Relaxed structures from a DFT study of B2H6 adsorbed on bare Si(100), with buckled dimers (p(2×2))

They can include metastable forms and reference structures, such as a clean host or a free molecule. Learned potentials proposed many of the starting structures, and made any amorphous part.

A slab (B2H22Si56), relaxed in r2SCAN+rVV10 with the first 32 atoms held:
80
Lattice="10.8715 0 0 0 10.8715 0 0 0 30" pbc="T T F"
H 0.814 0.797 5.007
H 6.227 0.815 5
H 1.92 1.904 5.007
H 7.338 1.927 5
H 3.515 3.532 5.007
H 8.969 3.509 5
H 4.622 4.638 5.007
H 10.08 4.62 5
H 6.25 6.233 5.007
H 0.791 6.251 5
H 7.356 7.339 5.007
H 1.903 7.362 5
H 3.533 8.945 5
H 8.951 8.968 5.007
H 4.644 10.056 5
H 10.057 10.074 5.007
Si 0 0 5.929
Si 5.436 0 5.929
Si 2.718 2.718 5.929
Si 8.154 2.718 5.929
Si 0 5.436 5.929
Si 5.436 5.436 5.929
Si 2.718 8.154 5.929
Si 8.154 8.154 5.929
Si 4.077 1.359 7.287
Si 9.513 1.359 7.287
Si 1.359 4.077 7.287
Si 6.795 4.077 7.287
Si 4.077 6.795 7.287
Si 9.513 6.795 7.287
Si 1.359 9.513 7.287
Si 6.795 9.513 7.287
Si 8.143 0.01 8.645
Si 5.484 2.671 8.639
Si 10.826 2.763 8.645
Si 2.709 5.446 8.644
Si 8.164 5.426 8.644
Si 0.046 8.109 8.641
Si 5.389 8.2 8.645
Si 2.727 10.86 8.644
Si 1.336 1.376 9.904
Si 4.103 4.051 9.897
Si 6.77 6.812 9.903
Si 9.533 9.49 9.901
Si 6.816 1.339 10.099
Si 9.489 4.098 10.101
Si 1.381 6.777 10.096
Si 4.056 9.537 10.102
Si 2.72 2.713 11.218
Si 5.435 5.433 11.226
Si 8.149 8.154 11.225
Si 10.866 10.87 11.232
Si 5.429 0.014 11.508
Si 8.146 2.723 11.51
Si 0.003 5.439 11.501
Si 2.715 8.157 11.508
Si 1.38 3.927 12.723
Si 4.227 6.784 12.736
Si 9.663 1.373 12.765
Si 4.082 1.53 12.77
Si 6.625 4.063 12.769
Si 9.513 6.944 12.755
Si 6.798 9.38 12.753
Si 1.208 9.516 12.765
Si 2.024 0.709 13.485
Si 7.456 6.117 13.474
Si 8.856 10.185 13.498
Si 3.371 4.788 13.628
Si 0.461 2.292 14.195
Si 5.889 7.704 14.176
Si 10.42 8.601 14.215
Si 5 3.155 14.275
H 2.487 5.234 15.217
H 2.817 8.035 15.323
H 3.998 6.458 15.997
B 2.97 5.705 16.255
B 3.136 7.435 16.296
H 2.123 6.606 16.629
H 3.228 4.94 17.119
H 3.515 7.957 17.291

A slab (B2H22Si56), relaxed in r2SCAN+rVV10 with the first 32 atoms held:
80
Lattice="10.8715 0 0 0 10.8715 0 0 0 30" pbc="T T F"
H 0.814 0.797 5.007
H 6.227 0.815 5
H 1.92 1.904 5.007
H 7.338 1.927 5
H 3.515 3.532 5.007
H 8.969 3.509 5
H 4.622 4.638 5.007
H 10.08 4.62 5
H 6.25 6.233 5.007
H 0.791 6.251 5
H 7.356 7.339 5.007
H 1.903 7.362 5
H 3.533 8.945 5
H 8.951 8.968 5.007
H 4.644 10.056 5
H 10.057 10.074 5.007
Si 0 0 5.929
Si 5.436 0 5.929
Si 2.718 2.718 5.929
Si 8.154 2.718 5.929
Si 0 5.436 5.929
Si 5.436 5.436 5.929
Si 2.718 8.154 5.929
Si 8.154 8.154 5.929
Si 4.077 1.359 7.287
Si 9.513 1.359 7.287
Si 1.359 4.077 7.287
Si 6.795 4.077 7.287
Si 4.077 6.795 7.287
Si 9.513 6.795 7.287
Si 1.359 9.513 7.287
Si 6.795 9.513 7.287
Si 8.144 0.011 8.644
Si 5.483 2.67 8.639
Si 10.826 2.765 8.645
Si 2.708 5.445 8.644
Si 8.165 5.427 8.644
Si 0.045 8.108 8.641
Si 5.391 8.199 8.645
Si 2.728 10.861 8.644
Si 1.341 1.384 9.903
Si 4.103 4.051 9.897
Si 6.777 6.818 9.903
Si 9.536 9.492 9.901
Si 6.815 1.338 10.099
Si 9.488 4.099 10.102
Si 1.377 6.773 10.096
Si 4.056 9.536 10.101
Si 0 0.004 11.225
Si 2.721 2.719 11.226
Si 5.441 5.434 11.217
Si 8.155 8.16 11.232
Si 5.431 0.008 11.509
Si 8.14 2.725 11.508
Si 10.868 5.439 11.507
Si 2.715 8.152 11.501
Si 1.37 3.927 12.735
Si 4.227 6.774 12.722
Si 9.645 1.357 12.752
Si 4.091 1.53 12.769
Si 6.623 4.072 12.77
Si 9.51 6.946 12.764
Si 6.782 9.362 12.765
Si 1.21 9.513 12.754
Si 2.037 0.698 13.474
Si 7.445 6.13 13.485
Si 8.841 10.17 13.498
Si 3.365 4.784 13.627
Si 0.449 2.266 14.175
Si 5.862 7.693 14.194
Si 10.425 8.605 14.214
Si 4.998 3.155 14.275
H 2.915 5.667 15.215
H 0.113 5.337 15.318
H 1.69 4.155 15.994
B 0.712 5.017 16.291
B 2.442 5.183 16.252
H 1.542 6.029 16.627
H 3.206 4.923 17.118
H 0.189 4.638 17.286

A slab (B2H22Si56), relaxed in r2SCAN+rVV10 with the first 32 atoms held:
80
Lattice="10.8715 0 0 0 10.8715 0 0 0 30" pbc="T T F"
H 0.814 0.797 5.007
H 6.227 0.815 5
H 1.92 1.904 5.007
H 7.338 1.927 5
H 3.515 3.532 5.007
H 8.969 3.509 5
H 4.622 4.638 5.007
H 10.08 4.62 5
H 6.25 6.233 5.007
H 0.791 6.251 5
H 7.356 7.339 5.007
H 1.903 7.362 5
H 3.533 8.945 5
H 8.951 8.968 5.007
H 4.644 10.056 5
H 10.057 10.074 5.007
Si 0 0 5.929
Si 5.436 0 5.929
Si 2.718 2.718 5.929
Si 8.154 2.718 5.929
Si 0 5.436 5.929
Si 5.436 5.436 5.929
Si 2.718 8.154 5.929
Si 8.154 8.154 5.929
Si 4.077 1.359 7.287
Si 9.513 1.359 7.287
Si 1.359 4.077 7.287
Si 6.795 4.077 7.287
Si 4.077 6.795 7.287
Si 9.513 6.795 7.287
Si 1.359 9.513 7.287
Si 6.795 9.513 7.287
Si 8.143 0.01 8.645
Si 5.481 2.673 8.645
Si 10.823 2.765 8.639
Si 2.709 5.448 8.644
Si 8.164 5.426 8.644
Si 0.047 8.108 8.645
Si 5.391 8.199 8.641
Si 2.727 10.862 8.645
Si 1.334 1.385 9.897
Si 4.1 4.06 9.904
Si 6.774 6.818 9.901
Si 9.537 9.495 9.903
Si 6.818 1.338 10.101
Si 9.491 4.097 10.098
Si 1.381 6.771 10.102
Si 4.055 9.531 10.096
Si 0.001 0.003 11.227
Si 2.716 2.723 11.217
Si 5.442 5.438 11.232
Si 8.158 8.154 11.225
Si 8.161 2.714 11.51
Si 0.007 5.422 11.508
Si 2.721 8.151 11.508
Si 5.433 10.869 11.501
Si 4.056 1.51 12.723
Si 1.209 9.524 12.736
Si 9.683 1.373 12.769
Si 1.354 3.906 12.769
Si 6.644 4.064 12.765
Si 4.228 6.792 12.765
Si 9.51 6.927 12.752
Si 6.795 9.364 12.754
Si 3.412 4.728 13.486
Si 7.452 6.123 13.498
Si 8.851 10.191 13.474
Si 2.065 0.649 13.629
Si 4.975 3.144 14.195
Si 5.888 7.707 14.214
Si 10.419 8.604 14.176
Si 0.436 2.283 14.275
H 2.946 0.204 15.217
H 2.609 8.277 15.342
H 1.426 9.862 15.998
B 2.284 8.884 16.308
B 2.455 10.614 16.256
H 3.296 9.714 16.643
H 2.194 0.515 17.113
H 1.899 8.37 17.305

A slab (B2H22Si56), relaxed in r2SCAN+rVV10 with the first 32 atoms held:
80
Lattice="10.8715 0 0 0 10.8715 0 0 0 30" pbc="T T F"
H 0.814 0.797 5.007
H 6.227 0.815 5
H 1.92 1.904 5.007
H 7.338 1.927 5
H 3.515 3.532 5.007
H 8.969 3.509 5
H 4.622 4.638 5.007
H 10.08 4.62 5
H 6.25 6.233 5.007
H 0.791 6.251 5
H 7.356 7.339 5.007
H 1.903 7.362 5
H 3.533 8.945 5
H 8.951 8.968 5.007
H 4.644 10.056 5
H 10.057 10.074 5.007
Si 0 0 5.929
Si 5.436 0 5.929
Si 2.718 2.718 5.929
Si 8.154 2.718 5.929
Si 0 5.436 5.929
Si 5.436 5.436 5.929
Si 2.718 8.154 5.929
Si 8.154 8.154 5.929
Si 4.077 1.359 7.287
Si 9.513 1.359 7.287
Si 1.359 4.077 7.287
Si 6.795 4.077 7.287
Si 4.077 6.795 7.287
Si 9.513 6.795 7.287
Si 1.359 9.513 7.287
Si 6.795 9.513 7.287
Si 8.144 0.009 8.646
Si 5.482 2.672 8.643
Si 10.824 2.765 8.64
Si 2.709 5.447 8.645
Si 8.166 5.425 8.642
Si 0.046 8.108 8.644
Si 5.39 8.199 8.641
Si 2.726 10.863 8.645
Si 1.333 1.384 9.899
Si 4.099 4.055 9.903
Si 6.775 6.816 9.896
Si 9.537 9.492 9.905
Si 6.817 1.338 10.1
Si 9.492 4.099 10.099
Si 1.381 6.773 10.101
Si 4.054 9.532 10.097
Si 0.001 0.002 11.228
Si 2.715 2.721 11.223
Si 5.444 5.434 11.225
Si 8.154 8.149 11.226
Si 5.432 -0.001 11.502
Si 8.161 2.713 11.506
Si 0.007 5.429 11.507
Si 2.719 8.153 11.508
Si 4.058 1.508 12.735
Si 1.208 9.525 12.746
Si 9.679 1.373 12.766
Si 1.353 3.913 12.768
Si 6.647 4.066 12.76
Si 4.231 6.788 12.752
Si 9.517 6.938 12.757
Si 6.795 9.366 12.752
Si 3.412 4.729 13.486
Si 7.465 6.119 13.498
Si 8.855 10.187 13.473
Si 2.051 0.663 13.611
Si 4.98 3.151 14.196
Si 5.89 7.699 14.202
Si 10.42 8.611 14.194
Si 0.431 2.289 14.267
H 2.769 8.238 14.955
H 2.748 0.227 15.332
B 3.003 8.655 16.04
H 3.954 9.591 15.975
B 2.963 10.368 16.298
H 2.011 9.5 16.379
H 3.222 7.951 16.969
H 3.152 0.046 17.329

A slab (B2H22Si56), relaxed in r2SCAN+rVV10 with the first 32 atoms held:
80
Lattice="10.8715 0 0 0 10.8715 0 0 0 30" pbc="T T F"
H 0.814 0.797 5.007
H 6.227 0.815 5
H 1.92 1.904 5.007
H 7.338 1.927 5
H 3.515 3.532 5.007
H 8.969 3.509 5
H 4.622 4.638 5.007
H 10.08 4.62 5
H 6.25 6.233 5.007
H 0.791 6.251 5
H 7.356 7.339 5.007
H 1.903 7.362 5
H 3.533 8.945 5
H 8.951 8.968 5.007
H 4.644 10.056 5
H 10.057 10.074 5.007
Si 0 0 5.929
Si 5.436 0 5.929
Si 2.718 2.718 5.929
Si 8.154 2.718 5.929
Si 0 5.436 5.929
Si 5.436 5.436 5.929
Si 2.718 8.154 5.929
Si 8.154 8.154 5.929
Si 4.077 1.359 7.287
Si 9.513 1.359 7.287
Si 1.359 4.077 7.287
Si 6.795 4.077 7.287
Si 4.077 6.795 7.287
Si 9.513 6.795 7.287
Si 1.359 9.513 7.287
Si 6.795 9.513 7.287
Si 8.144 0.008 8.645
Si 5.479 2.677 8.643
Si 10.827 2.765 8.642
Si 2.708 5.445 8.643
Si 8.17 5.422 8.644
Si 0.035 8.112 8.643
Si 5.395 8.198 8.641
Si 2.728 10.864 8.646
Si 1.338 1.386 9.903
Si 4.099 4.06 9.908
Si 6.781 6.816 9.898
Si 9.523 9.488 9.917
Si 6.818 1.341 10.092
Si 9.496 4.094 10.105
Si 1.37 6.771 10.086
Si 4.062 9.534 10.095
Si 0.001 0.003 11.227
Si 2.722 2.716 11.237
Si 5.458 5.426 11.217
Si 8.164 8.129 11.243
Si 5.439 0.009 11.5
Si 8.156 2.708 11.508
Si 0.01 5.434 11.511
Si 2.704 8.156 11.479
Si 6.659 4.09 12.738
Si 4.173 6.756 12.709
Si 1.221 9.519 12.748
Si 9.669 1.356 12.767
Si 4.089 1.51 12.77
Si 1.353 3.916 12.774
Si 9.518 6.933 12.761
Si 6.825 9.402 12.751
Si 2.03 0.701 13.498
Si 3.422 4.696 13.494
Si 8.898 10.158 13.505
Si 7.614 5.982 13.757
Si 5.928 7.623 14.022
Si 0.447 2.263 14.226
Si 5.023 3.163 14.206
Si 10.461 8.584 14.201
H 7.727 5.444 15.31
H 8.329 7.399 15.854
B 5.821 7.573 16.047
B 7.693 6.447 16.178
H 4.782 7.088 16.415
H 6.45 6.474 16.501
H 6.189 8.546 16.634
H 8.133 5.806 17.091
